Relaxed crystal structures

LaFe4As12 (Im-3), relaxed in r2SCAN:
{"group": "Im-3", "cell": {"a": 8.307}, "sites": [["La", "2a", 0, 0, 0], ["Fe", "8c", 0.25, 0.25, 0.25], ["As", "24g", 0, 0.1554, 0.3445]]}

LaMn4As12 (Im-3), relaxed in r2SCAN:
{"group": "Im-3", "cell": {"a": 8.67}, "sites": [["La", "2a", 0, 0, 0], ["Mn", "8c", 0.25, 0.25, 0.25], ["As", "24g", 0, 0.1432, 0.3447]]}

LaMn4As12 (Im-3), no spin, relaxed in r2SCAN:
{"group": "Im-3", "cell": {"a": 8.4}, "sites": [["La", "2a", 0, 0, 0], ["Mn", "8c", 0.25, 0.25, 0.25], ["As", "24g", 0, 0.1558, 0.3427]]}

LaCu4F12 (Immm), relaxed in r2SCAN:
{"group": "Immm", "cell": {"a": 7.486, "b": 7.843, "c": 7.868}, "sites": [["La", "2a", 0, 0, 0], ["Cu", "8k", 0.25, 0.25, 0.25], ["F", "8l", 0, 0.2684, 0.2066], ["F", "8m", 0.2015, 0, 0.2576], ["F", "8n", 0.2614, 0.2048, 0]]}

LaAg4F12 (Im-3), relaxed in r2SCAN:
{"group": "Im-3", "cell": {"a": 8.357}, "sites": [["La", "2a", 0, 0, 0], ["Ag", "8c", 0.25, 0.25, 0.25], ["F", "24g", 0, 0.1943, 0.2465]]}

LaTc4O12 (Im-3m), relaxed in r2SCAN:
{"group": "Im-3m", "cell": {"a": 7.6}, "sites": [["La", "2a", 0, 0, 0], ["Tc", "8c", 0.25, 0.25, 0.25], ["O", "24h", 0, 0.2454, 0.2454]]}

LaMo4O12 (Im-3m), no spin, relaxed in r2SCAN:
{"group": "Im-3m", "cell": {"a": 7.691}, "sites": [["La", "2a", 0, 0, 0], ["Mo", "8c", 0.25, 0.25, 0.25], ["O", "24h", 0, 0.2444, 0.2444]]}

LaCu4Cl12 (Im-3), relaxed in r2SCAN:
{"group": "Im-3", "cell": {"a": 9.101}, "sites": [["La", "2a", 0, 0, 0], ["Cu", "8c", 0.25, 0.25, 0.25], ["Cl", "24g", 0, 0.1871, 0.287]]}

LaNi4F12 (Im-3), relaxed in r2SCAN:
{"group": "Im-3", "cell": {"a": 7.636}, "sites": [["La", "2a", 0, 0, 0], ["Ni", "8c", 0.25, 0.25, 0.25], ["F", "24g", 0, 0.1953, 0.2714]]}
